Relaxed point defects in Bi2Sn3Se6 (R-3m)

Each is one defect in a periodic cell, named by the atoms that it adds and removes. Nearby atoms may have rearranged, and its site needn't be the most stable one. Unless it was free, the lattice is the bulk crystal's, which may come from another functional.

In in place of one Sn atom (Bi14InSe42Sn20, charge +1), relaxed in r2SCAN+rVV10:
77
Lattice="-8.3804 -7.2577 0 2.0951 -10.8865 0 -4.1902 -2.4192 20.1505" pbc="T T T"
Sn -6.296 -10.886 0.008
Sn -4.202 -7.261 0.002
Sn -2.108 -3.635 0.001
Se 0.127 -12.047 1.628
Se -6.278 -15.822 1.671
Se -6.377 -8.421 1.655
Se -4.194 -4.843 1.748
Se -4.17 -12.077 1.772
Se -2.105 -8.468 1.756
Se 0.02 -4.842 1.751
Sn -6.281 -13.303 3.512
Sn -2.111 -13.308 3.522
Sn -8.382 -9.673 3.496
Sn -4.157 -9.672 3.517
Sn 0.016 -9.675 3.499
Sn -6.28 -6.058 3.505
Sn -2.088 -6.049 3.518
Se -4.128 -14.491 5.193
Se -6.275 -10.927 5.205
Se -2.112 -10.868 5.197
Se 0.028 -7.26 5.218
Se -8.375 -7.249 5.233
Se -4.175 -7.245 5.245
Se -2.092 -3.618 5.244
Bi -6.289 -15.731 7.185
Bi -8.359 -12.094 7.16
Bi -4.174 -12.093 7.17
Bi 0.031 -12.101 7.166
Bi -2.088 -8.451 7.177
Bi -6.267 -8.447 7.171
Bi -4.164 -4.829 7.178
Se -8.354 -16.917 8.697
Se -6.269 -13.29 8.697
Se -2.073 -13.282 8.693
Se -8.366 -9.664 8.694
Se -4.176 -9.66 8.69
Se -6.272 -6.043 8.703
Se -2.071 -6.034 8.695
Se -4.197 -14.523 11.445
Se -8.4 -14.535 11.45
Se -6.293 -10.906 11.455
Se -2.103 -10.9 11.456
Se -8.398 -7.285 11.451
Se -4.197 -7.277 11.451
Se -2.115 -3.649 11.451
Bi -6.307 -15.74 12.967
Bi -8.383 -12.117 12.968
Bi -4.201 -12.121 12.972
Bi -10.501 -8.465 12.979
Bi -6.295 -8.472 12.972
Bi -2.111 -8.472 12.985
Bi -4.18 -4.835 12.96
Se -8.379 -16.948 14.899
Se -10.498 -13.305 14.926
Se -6.297 -13.319 14.9
Se -2.095 -13.316 14.909
Se -8.358 -9.698 14.946
Se -4.196 -9.639 14.94
Se -6.341 -6.077 14.955
Sn -8.387 -14.52 16.629
Sn -4.193 -14.512 16.64
Sn -10.489 -10.895 16.643
Sn -6.316 -10.896 16.626
Sn -2.089 -10.894 16.649
Sn -8.365 -7.257 16.624
Sn -4.194 -7.269 16.632
Se -10.491 -15.726 18.396
Se -6.277 -15.724 18.398
Se -8.367 -12.099 18.386
Se -6.302 -8.487 18.374
Se -4.094 -12.145 18.491
Se -10.599 -8.519 18.518
Se -4.195 -4.743 18.475
Sn -8.371 -16.937 20.146
Sn -6.276 -13.307 20.146
Sn -4.179 -9.684 20.137
In -4.191 -2.423 20.145

In in place of one Sn atom (Bi32InSe96Sn47, charge -1), relaxed in r2SCAN+rVV10:
176
Lattice="-16.7609 0 0 -8.3804 -14.5153 0 -8.3804 4.8384 20.1505" pbc="T T T"
Sn -18.852 -10.887 0.002
Sn -14.667 -10.887 0.001
Sn -16.762 -7.261 0.001
Se -20.947 -12.095 1.746
Se -12.564 -12.093 1.746
Se -8.376 -12.096 1.748
Se -16.757 -4.835 1.747
Se -8.376 -4.835 1.747
Se -14.665 -1.206 1.748
Se -2.089 -1.206 1.748
Se -16.757 -12.064 1.776
Se -18.826 -8.48 1.777
Se -14.689 -8.48 1.776
Se -10.471 -8.471 1.754
Se -6.281 -8.472 1.755
Se -12.573 -4.834 1.754
Se -4.179 -4.835 1.754
Se -10.477 -1.204 1.753
Se -6.277 -1.201 1.753
Sn -23.048 -13.309 3.527
Sn -18.854 -13.304 3.523
Sn -14.676 -13.301 3.525
Sn -10.483 -13.308 3.527
Sn -20.947 -9.679 3.524
Sn -16.766 -9.682 3.514
Sn -12.584 -9.677 3.523
Sn -8.386 -9.679 3.519
Sn -18.858 -6.062 3.525
Sn -14.673 -6.063 3.523
Sn -10.484 -6.054 3.521
Sn -6.287 -6.054 3.522
Sn -16.766 -2.428 3.527
Sn -12.575 -2.426 3.519
Sn -8.386 -2.419 3.521
Sn -4.197 -2.424 3.52
Se -23.036 -10.882 5.245
Se -10.467 -10.882 5.246
Se -20.943 -7.25 5.242
Se -8.371 -7.251 5.24
Se -12.559 -7.248 5.243
Se -18.845 -3.62 5.245
Se -14.659 -3.621 5.246
Se -10.466 -3.621 5.24
Se -6.276 -3.621 5.239
Se -16.751 0.007 5.241
Se -12.563 0.008 5.245
Se -8.37 0.007 5.242
Se -4.178 0.009 5.245
Se -18.86 -10.888 5.261
Se -14.642 -10.886 5.262
Se -16.751 -7.236 5.261
Bi -25.14 -12.093 7.183
Bi -20.947 -12.091 7.18
Bi -16.76 -12.086 7.18
Bi -12.571 -12.09 7.181
Bi -23.043 -8.467 7.181
Bi -18.849 -8.467 7.18
Bi -14.67 -8.466 7.183
Bi -10.477 -8.466 7.181
Bi -20.946 -4.835 7.18
Bi -16.759 -4.838 7.181
Bi -12.573 -4.834 7.181
Bi -8.379 -4.835 7.177
Bi -18.854 -1.205 7.184
Bi -14.665 -1.205 7.183
Bi -10.476 -1.202 7.181
Bi -6.282 -1.202 7.181
Se -25.131 -9.661 8.698
Se -20.94 -9.662 8.702
Se -16.751 -9.664 8.702
Se -12.559 -9.662 8.704
Se -23.037 -6.035 8.694
Se -18.849 -6.036 8.702
Se -14.653 -6.035 8.702
Se -10.465 -6.034 8.694
Se -20.942 -2.408 8.698
Se -16.751 -2.403 8.7
Se -12.558 -2.407 8.698
Se -8.37 -2.408 8.694
Se -18.841 1.22 8.7
Se -14.661 1.219 8.699
Se -10.462 1.22 8.703
Se -6.278 1.22 8.701
Se -27.242 -10.899 11.443
Se -23.062 -10.9 11.443
Se -18.845 -10.889 11.429
Se -14.697 -10.891 11.427
Se -20.962 -7.274 11.443
Se -16.772 -7.297 11.428
Se -12.581 -7.273 11.444
Se -18.869 -3.643 11.443
Se -14.671 -3.639 11.447
Se -20.957 -0.024 11.445
Se -16.771 -0.017 11.445
Se -12.579 -0.02 11.443
Se -8.391 -0.016 11.443
Se -25.152 -7.273 11.454
Se -23.055 -3.645 11.452
Se -10.485 -3.644 11.453
Bi -18.841 -8.485 12.936
Bi -14.684 -8.484 12.935
Bi -8.382 2.434 12.935
Bi -27.244 -8.475 12.963
Bi -23.043 -8.475 12.962
Bi -20.948 -4.851 12.962
Bi -25.142 -4.844 12.969
Bi -16.761 -4.824 12.981
Bi -12.574 -4.849 12.963
Bi -23.049 -1.211 12.961
Bi -18.854 -1.218 12.966
Bi -14.666 -1.213 12.965
Bi -10.473 -1.211 12.962
Bi -20.934 2.401 12.978
Bi -16.763 2.412 12.963
Bi -12.592 2.401 12.98
Se -29.335 -9.692 14.912
Se -25.152 -9.686 14.907
Se -20.968 -9.693 14.912
Se -16.77 -9.686 14.905
Se -27.245 -6.059 14.909
Se -23.055 -6.058 14.91
Se -18.862 -6.05 14.912
Se -14.676 -6.051 14.911
Se -16.771 -2.484 14.872
Se -25.152 -2.429 14.91
Se -20.961 -2.43 14.908
Se -12.579 -2.43 14.908
Se -23.048 1.198 14.91
Se -18.914 1.229 14.872
Se -14.625 1.228 14.873
Se -10.492 1.198 14.912
Sn -29.328 -7.257 16.617
Sn -25.136 -7.256 16.623
Sn -20.943 -7.255 16.617
Sn -16.754 -7.251 16.611
Sn -27.23 -3.626 16.623
Sn -23.04 -3.627 16.623
Sn -18.842 -3.619 16.61
Sn -14.665 -3.62 16.614
Sn -25.135 0.006 16.617
Sn -20.938 0.006 16.611
In -16.753 0.004 16.613
Sn -12.573 0.009 16.611
Sn -23.039 3.63 16.611
Sn -18.852 3.621 16.612
Sn -14.662 3.623 16.613
Sn -10.473 3.632 16.611
Se -31.431 -8.473 18.399
Se -27.246 -8.468 18.398
Se -23.045 -8.469 18.399
Se -18.858 -8.471 18.399
Se -29.336 -4.849 18.397
Se -25.145 -4.845 18.4
Se -20.956 -4.848 18.399
Se -16.764 -4.842 18.399
Se -27.234 -1.213 18.4
Se -23.054 -1.214 18.399
Se -25.146 2.415 18.399
Se -20.955 2.413 18.4
Se -12.574 2.415 18.399
Se -18.903 -1.239 18.45
Se -14.623 -1.239 18.454
Se -16.764 2.466 18.457
Sn -29.329 -9.676 20.143
Sn -20.952 -9.674 20.144
Sn -18.857 -6.047 20.144
Sn -14.663 -6.048 20.143
Sn -20.936 -2.412 20.126
Sn -16.758 -2.413 20.136
Sn -12.584 -2.41 20.127
Sn -23.047 1.204 20.144
Sn -18.85 1.207 20.136
Sn -14.668 1.209 20.14
Sn -10.475 1.206 20.145
Sn -16.76 4.821 20.126
Sn -8.38 4.838 20.142

In in place of one Sn atom (Bi32InSe96Sn47, atomic moments summing to 0.7 μB), relaxed in r2SCAN+rVV10:
176
Lattice="-16.7609 0 0 -8.3804 -14.5153 0 -8.3804 4.8384 20.1505" pbc="T T T"
Sn -10.477 -10.885 -0.001
Sn -6.286 -10.886 -0.002
Sn -8.379 -7.259 -0.001
Sn -14.665 -3.631 -0.001
Sn -6.286 -3.626 0.001
Sn -2.096 -3.628 -0.001
Sn -4.19 0 -0.001
Sn -0.001 -0.001 -0.001
Se -20.949 -12.093 1.749
Se -16.764 -12.098 1.741
Se -12.57 -12.094 1.75
Se -8.38 -12.093 1.748
Se -18.864 -8.465 1.741
Se -14.656 -8.46 1.746
Se -10.482 -8.462 1.746
Se -6.278 -8.462 1.744
Se -16.761 -4.835 1.749
Se -12.572 -4.843 1.748
Se -8.379 -4.835 1.75
Se -4.187 -4.839 1.748
Se -14.664 -1.208 1.748
Se -10.469 -1.203 1.745
Se -6.287 -1.204 1.747
Se -2.093 -1.206 1.749
Sn -23.051 -13.308 3.528
Sn -18.86 -13.308 3.527
Sn -14.673 -13.306 3.526
Sn -10.48 -13.307 3.528
Sn -20.956 -9.678 3.527
Sn -16.762 -9.675 3.515
Sn -12.574 -9.677 3.528
Sn -8.385 -9.678 3.527
Sn -18.861 -6.052 3.526
Sn -10.481 -6.05 3.529
Sn -14.668 -6.049 3.527
Sn -6.288 -6.049 3.528
Sn -16.765 -2.421 3.528
Sn -12.574 -2.422 3.526
Sn -8.384 -2.42 3.529
Sn -4.194 -2.42 3.527
Se -23.044 -10.879 5.237
Se -18.842 -10.874 5.235
Se -14.666 -10.875 5.236
Se -10.465 -10.877 5.238
Se -20.945 -7.25 5.241
Se -16.755 -7.257 5.236
Se -12.565 -7.251 5.241
Se -8.374 -7.252 5.239
Se -18.853 -3.622 5.237
Se -14.655 -3.619 5.238
Se -10.47 -3.62 5.239
Se -6.277 -3.62 5.239
Se -16.754 0.007 5.24
Se -12.565 0.004 5.237
Se -8.374 0.007 5.242
Se -4.187 0.006 5.237
Bi -25.14 -12.092 7.185
Bi -20.948 -12.093 7.185
Bi -16.76 -12.089 7.185
Bi -12.57 -12.092 7.185
Bi -23.046 -8.465 7.185
Bi -18.853 -8.465 7.184
Bi -14.667 -8.465 7.185
Bi -10.473 -8.464 7.186
Bi -20.949 -4.835 7.186
Bi -16.759 -4.835 7.184
Bi -12.569 -4.834 7.186
Bi -8.379 -4.835 7.184
Bi -18.856 -1.207 7.184
Bi -14.664 -1.206 7.185
Bi -10.476 -1.206 7.185
Bi -6.284 -1.206 7.186
Se -25.133 -9.667 8.702
Se -20.943 -9.67 8.699
Se -16.753 -9.667 8.704
Se -12.562 -9.668 8.7
Se -23.038 -6.039 8.7
Se -18.843 -6.036 8.7
Se -14.659 -6.036 8.7
Se -10.465 -6.037 8.701
Se -20.941 -2.408 8.702
Se -16.754 -2.412 8.7
Se -12.563 -2.409 8.703
Se -8.373 -2.409 8.701
Se -18.852 1.221 8.701
Se -14.653 1.223 8.7
Se -10.469 1.221 8.701
Se -6.274 1.223 8.701
Se -20.96 -7.268 11.448
Se -12.582 -7.267 11.448
Se -23.058 -3.641 11.449
Se -8.391 -0.012 11.449
Se -27.252 -10.905 11.459
Se -23.055 -10.904 11.459
Se -18.883 -10.906 11.46
Se -14.668 -10.899 11.459
Se -25.151 -7.27 11.45
Se -16.768 -7.262 11.462
Se -18.862 -3.635 11.458
Se -14.683 -3.639 11.459
Se -10.486 -3.639 11.451
Se -20.957 -0.009 11.457
Se -16.773 -0.011 11.453
Se -12.585 -0.006 11.459
Bi -27.241 -8.472 12.965
Bi -23.047 -8.473 12.965
Bi -18.858 -8.472 12.962
Bi -14.668 -8.471 12.965
Bi -25.144 -4.842 12.965
Bi -20.953 -4.844 12.964
Bi -16.767 -4.83 12.983
Bi -12.575 -4.843 12.966
Bi -23.05 -1.214 12.964
Bi -18.856 -1.211 12.974
Bi -14.673 -1.21 12.977
Bi -10.479 -1.212 12.967
Bi -20.948 2.406 12.981
Bi -16.764 2.41 12.976
Bi -12.588 2.407 12.987
Bi -8.385 2.416 12.963
Se -29.336 -9.685 14.916
Se -25.15 -9.682 14.911
Se -20.959 -9.683 14.915
Se -16.77 -9.686 14.911
Se -27.246 -6.057 14.912
Se -23.053 -6.057 14.911
Se -18.866 -6.061 14.909
Se -14.672 -6.055 14.915
Se -25.15 -2.427 14.912
Se -20.96 -2.428 14.912
Se -16.769 -2.404 14.931
Se -12.578 -2.428 14.913
Se -23.061 1.202 14.909
Se -18.841 1.191 14.932
Se -14.708 1.185 14.935
Se -10.48 1.202 14.914
Sn -29.329 -7.257 16.62
Sn -25.138 -7.257 16.62
Sn -20.948 -7.255 16.624
Sn -16.757 -7.256 16.62
Sn -27.234 -3.628 16.621
Sn -23.043 -3.628 16.621
Sn -18.849 -3.625 16.617
Sn -14.666 -3.621 16.622
Sn -25.138 -0.002 16.623
Sn -20.945 0.003 16.617
In -16.764 -0.002 16.644
Sn -12.576 0.004 16.618
Sn -23.042 3.629 16.619
Sn -18.85 3.624 16.618
Sn -14.663 3.623 16.616
Sn -10.472 3.63 16.622
Se -31.429 -8.472 18.401
Se -27.236 -8.474 18.403
Se -23.052 -8.471 18.405
Se -18.858 -8.47 18.403
Se -29.336 -4.838 18.404
Se -25.144 -4.842 18.404
Se -20.957 -4.839 18.407
Se -16.764 -4.843 18.404
Se -27.243 -1.215 18.405
Se -23.048 -1.218 18.406
Se -18.844 -1.204 18.383
Se -14.686 -1.202 18.387
Se -25.143 2.414 18.402
Se -20.955 2.415 18.403
Se -16.763 2.396 18.388
Se -12.573 2.416 18.403
Sn -27.238 -6.049 20.148
Sn -23.046 -6.05 20.147
Sn -25.143 -2.417 20.146
Sn -20.939 -2.411 20.136
Sn -12.584 -2.409 20.137
Sn -18.854 1.213 20.148
Sn -20.95 4.838 20.148
Sn -16.759 4.823 20.136

Cu in place of one Sn atom (Bi14CuSe42Sn20, charge -1), relaxed in r2SCAN+rVV10:
77
Lattice="-8.3804 -7.2577 0 2.0951 -10.8865 0 -4.1902 -2.4192 20.1505" pbc="T T T"
Sn -6.291 -10.889 0.007
Se -6.228 -15.729 1.775
Se -4.189 -12.097 1.769
Se -0.021 -12.117 1.791
Se -6.269 -8.464 1.753
Se -2.1 -8.443 1.782
Se -4.178 -4.839 1.758
Se 0 -4.823 1.755
Sn -6.268 -13.304 3.509
Sn -2.076 -13.288 3.51
Sn -8.382 -9.665 3.505
Sn -4.174 -9.659 3.501
Sn 0.003 -9.67 3.494
Sn -6.286 -6.033 3.508
Sn -2.086 -6.049 3.52
Se -2.075 -10.871 5.247
Se -4.198 -14.513 5.266
Se -6.273 -10.881 5.254
Se -4.168 -7.252 5.268
Se 0.007 -7.252 5.267
Se -8.378 -7.246 5.256
Se -2.077 -3.606 5.263
Bi -6.267 -15.711 7.178
Bi -8.363 -12.074 7.173
Bi -4.181 -12.081 7.176
Bi 0.013 -12.076 7.187
Bi -6.271 -8.454 7.169
Bi -2.078 -8.451 7.174
Bi -4.174 -4.823 7.176
Se -8.37 -16.909 8.715
Se -6.267 -13.283 8.706
Se -2.083 -13.285 8.711
Se -8.368 -9.652 8.714
Se -4.189 -9.656 8.703
Se -6.264 -6.032 8.705
Se -2.079 -6.02 8.702
Se -8.393 -14.508 11.468
Se -4.187 -14.546 11.473
Se -6.309 -10.926 11.473
Se -2.122 -10.909 11.467
Se -8.399 -7.275 11.464
Se -4.189 -7.291 11.462
Se -2.142 -3.677 11.489
Bi -6.297 -15.73 13.002
Bi -8.412 -12.126 13.013
Bi -4.211 -12.124 13.009
Bi -10.514 -8.481 13
Bi -6.312 -8.504 12.994
Bi -2.126 -8.479 12.985
Bi -4.208 -4.88 13.015
Se -10.474 -13.329 14.945
Se -6.292 -13.31 14.931
Se -2.102 -13.32 14.926
Se -4.184 -9.684 14.92
Se -8.358 -16.95 14.974
Se -8.377 -9.634 14.966
Se -6.375 -6.103 14.992
Cu -8.44 -7.28 15.294
Sn -8.36 -14.558 16.673
Sn -4.256 -14.568 16.677
Sn -10.48 -10.861 16.672
Sn -2.049 -10.932 16.675
Sn -6.304 -10.83 16.678
Sn -4.251 -7.29 16.67
Se -10.479 -15.728 18.411
Se -6.281 -15.726 18.424
Se -8.383 -12.094 18.411
Se -4.199 -12.099 18.393
Se -10.486 -8.477 18.426
Se -6.261 -8.479 18.434
Se -4.179 -4.839 18.413
Sn -8.372 -16.956 20.132
Sn -6.27 -13.385 20.109
Sn -8.374 -9.67 20.131
Sn -4.251 -9.652 20.113
Sn -12.511 -9.63 20.096
Sn -6.314 -6.049 20.127

Br in place of one Se atom (Bi32BrSe95Sn48, charge +1), relaxed in r2SCAN+rVV10:
176
Lattice="-16.7609 0 0 -8.3804 -14.5153 0 -8.3804 4.8384 20.1505" pbc="T T T"
Sn -23.044 -10.893 0.019
Sn -14.641 -10.904 0.05
Sn -10.476 -10.894 0.02
Sn -20.952 -7.256 0.013
Sn -12.568 -7.258 0.013
Sn -8.38 -7.252 0.017
Sn -16.761 -7.231 0.048
Sn -18.849 -3.628 0.019
Sn -14.671 -3.628 0.02
Sn -10.47 -3.634 0.017
Sn -6.289 -3.633 0.018
Sn -16.76 -0.001 0.003
Sn -12.575 0.003 0.019
Sn -8.38 -0.004 0.013
Sn -4.185 0.002 0.019
Sn -18.88 -10.902 0.051
Se -20.942 -12.091 1.742
Se -12.568 -12.091 1.744
Se -8.375 -12.091 1.748
Se -16.755 -4.839 1.744
Se -8.375 -4.836 1.749
Se -14.659 -1.208 1.749
Se -16.756 -12.091 1.751
Se -18.847 -8.466 1.75
Se -14.665 -8.467 1.75
Se -10.473 -8.466 1.752
Se -6.277 -8.466 1.752
Se -12.57 -4.838 1.753
Se -4.18 -4.836 1.754
Se -10.472 -1.204 1.753
Se -6.279 -1.203 1.754
Se -2.09 -1.207 1.75
Sn -23.06 -13.317 3.548
Sn -18.858 -13.319 3.548
Sn -14.678 -13.319 3.548
Sn -10.476 -13.316 3.548
Sn -20.96 -9.675 3.548
Sn -16.768 -9.684 3.541
Sn -12.574 -9.675 3.547
Sn -8.386 -9.679 3.535
Sn -18.871 -6.057 3.548
Sn -14.665 -6.056 3.548
Sn -10.483 -6.054 3.539
Sn -6.29 -6.054 3.539
Sn -16.768 -2.419 3.548
Sn -12.575 -2.428 3.535
Sn -8.387 -2.424 3.539
Sn -4.199 -2.427 3.535
Se -23.036 -10.88 5.24
Se -18.846 -10.878 5.245
Se -14.657 -10.876 5.245
Se -10.466 -10.879 5.241
Se -16.75 -7.253 5.245
Se -20.941 -7.25 5.247
Se -12.561 -7.249 5.246
Se -8.37 -7.249 5.245
Se -18.844 -3.621 5.241
Se -14.658 -3.62 5.241
Se -10.465 -3.62 5.245
Se -6.276 -3.62 5.246
Se -16.751 0.009 5.243
Se -12.563 0.009 5.24
Se -8.371 0.009 5.247
Se -4.179 0.011 5.241
Bi -25.141 -12.088 7.199
Bi -20.947 -12.091 7.191
Bi -16.761 -12.091 7.201
Bi -12.574 -12.09 7.191
Bi -23.048 -8.465 7.198
Bi -18.854 -8.466 7.2
Bi -14.666 -8.466 7.197
Bi -10.473 -8.464 7.199
Bi -20.951 -4.833 7.2
Bi -16.76 -4.84 7.191
Bi -12.57 -4.832 7.199
Bi -8.381 -4.836 7.193
Bi -18.86 -1.208 7.198
Bi -14.662 -1.207 7.199
Bi -10.476 -1.209 7.199
Bi -6.283 -1.208 7.198
Se -25.131 -9.666 8.714
Se -20.943 -9.667 8.708
Se -16.75 -9.665 8.712
Se -12.557 -9.665 8.709
Se -23.036 -6.037 8.709
Se -18.846 -6.034 8.71
Se -14.655 -6.034 8.708
Se -10.466 -6.036 8.709
Se -20.94 -2.406 8.714
Se -16.751 -2.414 8.699
Se -12.562 -2.406 8.714
Se -8.37 -2.407 8.709
Se -18.851 1.225 8.7
Se -14.652 1.225 8.703
Se -10.467 1.219 8.709
Se -6.273 1.22 8.71
Se -18.87 -10.903 11.448
Se -14.671 -10.902 11.449
Se -20.954 -7.275 11.432
Se -16.77 -7.269 11.45
Se -12.587 -7.275 11.436
Br -16.769 -0.012 11.44
Se -8.389 -0.007 11.431
Se -27.239 -10.879 11.477
Se -23.064 -10.882 11.476
Se -25.15 -7.264 11.454
Se -23.061 -3.646 11.453
Se -18.883 -3.643 11.472
Se -14.655 -3.647 11.476
Se -10.48 -3.647 11.454
Se -20.968 -0.028 11.471
Se -12.569 -0.032 11.474
Bi -18.852 -8.476 12.964
Bi -14.672 -8.478 12.968
Bi -27.25 -8.447 12.968
Bi -23.034 -8.448 12.969
Bi -20.963 -4.865 12.966
Bi -16.763 -4.851 12.984
Bi -12.558 -4.869 12.968
Bi -25.142 -4.843 12.978
Bi -23.07 -1.216 12.965
Bi -10.447 -1.217 12.967
Bi -20.956 2.415 12.985
Bi -12.567 2.414 12.983
Bi -8.38 2.418 12.963
Bi -18.986 -1.291 13.077
Bi -14.531 -1.297 13.078
Bi -16.763 2.57 13.077
Se -29.342 -9.689 14.914
Se -25.149 -9.716 14.868
Se -20.957 -9.69 14.913
Se -16.769 -9.688 14.901
Se -27.237 -6.054 14.932
Se -23.058 -6.055 14.928
Se -18.862 -6.061 14.914
Se -14.677 -6.062 14.914
Se -25.149 -2.434 14.926
Se -20.93 -2.412 14.861
Se -16.771 -2.435 14.917
Se -12.603 -2.415 14.866
Se -23.055 1.202 14.913
Se -18.868 1.198 14.918
Se -14.673 1.199 14.916
Se -10.484 1.203 14.912
Sn -29.323 -7.255 16.633
Sn -20.943 -7.256 16.632
Sn -16.754 -7.262 16.627
Sn -25.132 0.004 16.631
Sn -16.752 0.002 16.636
Sn -23.044 3.635 16.626
Sn -10.462 3.635 16.627
Sn -25.132 -7.225 16.669
Sn -27.201 -3.64 16.671
Sn -23.061 -3.64 16.674
Sn -18.83 -3.645 16.66
Sn -14.675 -3.645 16.662
Sn -20.948 0.028 16.659
Sn -12.556 0.028 16.657
Sn -18.871 3.624 16.662
Sn -14.634 3.622 16.658
Se -25.139 -4.839 18.341
Se -31.426 -8.47 18.409
Se -27.234 -8.462 18.408
Se -23.052 -8.464 18.408
Se -18.861 -8.47 18.41
Se -29.322 -4.843 18.407
Se -20.967 -4.845 18.406
Se -16.763 -4.84 18.392
Se -27.233 -1.22 18.408
Se -23.057 -1.223 18.406
Se -18.859 -1.215 18.408
Se -14.668 -1.214 18.408
Se -25.144 2.411 18.409
Se -20.95 2.414 18.393
Se -16.764 2.413 18.409
Se -12.575 2.414 18.395

Br in place of one Se atom (Bi14BrSe41Sn21, charge +1), relaxed in HSE06:
77
Lattice="-8.3804 -7.2577 0 2.0951 -10.8865 0 -4.1902 -2.4192 20.1505" pbc="T T T"
Sn -4.197 -14.517 0.027
Sn -6.287 -10.888 0.036
Sn -2.089 -10.89 0.015
Sn 2.09 -10.887 0.02
Sn -4.19 -7.261 0.031
Sn -0.002 -7.26 0.02
Sn -2.098 -3.627 0.023
Se -6.279 -15.722 1.72
Se -4.197 -12.088 1.727
Se -0.002 -12.096 1.719
Se -6.287 -8.469 1.727
Se -2.1 -8.457 1.726
Se -4.195 -4.847 1.727
Se -0.004 -4.842 1.726
Sn -6.285 -13.295 3.52
Sn -2.097 -13.299 3.525
Sn -8.379 -9.671 3.523
Sn -4.191 -9.67 3.519
Sn -0.001 -9.669 3.521
Sn -6.282 -6.039 3.521
Sn -2.097 -6.039 3.52
Se -4.192 -14.507 5.212
Se -6.291 -10.879 5.215
Se -2.094 -10.882 5.209
Se -8.387 -7.252 5.216
Se -0.002 -7.252 5.209
Se -4.198 -7.249 5.216
Se -2.1 -3.614 5.213
Bi -6.286 -15.711 7.145
Bi -8.379 -12.082 7.142
Bi -4.187 -12.083 7.147
Bi 0.002 -12.082 7.147
Bi -6.285 -8.451 7.146
Bi -2.096 -8.45 7.144
Bi -4.19 -4.824 7.144
Se -8.386 -16.904 8.622
Se -6.286 -13.28 8.628
Se -2.1 -13.284 8.63
Se -8.381 -9.661 8.624
Se -4.187 -9.655 8.629
Se -6.284 -6.022 8.623
Se -2.096 -6.027 8.63
Se -8.369 -14.495 11.513
Se -4.208 -14.53 11.504
Se -6.278 -10.899 11.5
Se -2.104 -10.919 11.498
Br -8.382 -7.275 11.46
Se -4.167 -7.314 11.507
Se -2.145 -3.657 11.506
Bi -8.418 -12.067 12.996
Bi -4.2 -12.11 12.964
Bi -2.044 -8.471 12.996
Bi -4.22 -4.895 12.996
Bi -6.288 -15.578 13.105
Bi -10.636 -8.563 13.086
Bi -6.139 -8.562 13.093
Se -8.389 -16.947 14.915
Se -10.475 -13.31 14.896
Se -6.29 -13.348 14.855
Se -2.056 -13.297 14.851
Se -8.381 -9.685 14.924
Se -4.228 -9.663 14.857
Se -6.285 -6.054 14.913
Sn -8.383 -7.272 16.617
Sn -4.215 -14.558 16.721
Sn -8.421 -14.539 16.655
Sn -10.448 -10.913 16.655
Sn -6.314 -10.865 16.714
Sn -2.055 -10.897 16.711
Sn -4.196 -7.234 16.654
Se -10.47 -15.736 18.386
Se -6.262 -15.71 18.378
Se -8.387 -12.095 18.384
Se -4.197 -12.102 18.391
Se -6.291 -8.489 18.372
Se -10.495 -8.446 18.369
Se -4.208 -4.848 18.392

Br in place of one Se atom (Bi14BrSe41Sn21, atomic moments summing to 0.5 μB), relaxed in HSE06:
77
Lattice="-8.3804 -7.2577 0 2.0951 -10.8865 0 -4.1902 -2.4192 20.1505" pbc="T T T"
Sn -4.196 -14.519 0.029
Sn -6.284 -10.889 0.037
Sn -2.087 -10.892 0.016
Sn -4.188 -7.262 0.03
Sn -0.002 -7.258 0.019
Sn -2.098 -3.632 0.022
Sn -0.007 -0.005 0.022
Se -6.287 -15.729 1.722
Se -4.203 -12.096 1.728
Se -0.009 -12.104 1.72
Se -6.295 -8.471 1.731
Se -2.105 -8.459 1.729
Se -4.207 -4.85 1.73
Se -0.01 -4.845 1.732
Sn -6.293 -13.299 3.519
Sn -2.103 -13.303 3.524
Sn -8.383 -9.672 3.52
Sn -4.198 -9.67 3.519
Sn -0.009 -9.674 3.521
Sn -6.29 -6.04 3.521
Sn -2.103 -6.04 3.519
Se -4.207 -14.512 5.218
Se -6.303 -10.886 5.217
Se -2.11 -10.888 5.215
Se -8.404 -7.256 5.223
Se -4.213 -7.258 5.219
Se -0.017 -7.26 5.211
Se -2.115 -3.622 5.218
Bi -6.293 -15.711 7.148
Bi -8.389 -12.085 7.145
Bi -6.294 -8.454 7.148
Bi -2.106 -8.453 7.146
Bi -4.198 -4.825 7.148
Bi -4.197 -12.084 7.151
Bi -0.007 -12.084 7.151
Se -8.404 -16.913 8.626
Se -6.307 -13.285 8.636
Se -2.119 -13.295 8.637
Se -8.399 -9.672 8.629
Se -4.205 -9.659 8.635
Se -6.3 -6.031 8.627
Se -2.114 -6.033 8.636
Br -8.366 -7.277 11.446
Se -8.347 -14.496 11.507
Se -4.187 -14.529 11.496
Se -6.26 -10.887 11.498
Se -2.091 -10.913 11.491
Se -4.149 -7.304 11.504
Se -2.126 -3.656 11.497
Bi -8.402 -12.07 12.993
Bi -4.189 -12.11 12.963
Bi -2.03 -8.473 12.995
Bi -4.205 -4.89 12.993
Bi -6.272 -15.586 13.1
Bi -10.63 -8.565 13.081
Bi -6.127 -8.554 13.092
Se -6.282 -13.347 14.849
Se -8.373 -16.943 14.91
Se -10.461 -13.308 14.895
Se -2.047 -13.289 14.855
Se -8.371 -9.683 14.921
Se -4.213 -9.667 14.853
Se -6.271 -6.045 14.911
Sn -8.375 -7.276 16.618
Sn -4.209 -14.556 16.721
Sn -8.409 -14.536 16.653
Sn -10.438 -10.912 16.657
Sn -6.304 -10.873 16.712
Sn -2.044 -10.892 16.712
Sn -4.186 -7.238 16.657
Se -10.466 -15.728 18.389
Se -6.257 -15.711 18.382
Se -8.382 -12.094 18.384
Se -4.19 -12.1 18.393
Se -6.288 -8.493 18.37
Se -10.489 -8.448 18.368
Se -4.206 -4.853 18.389
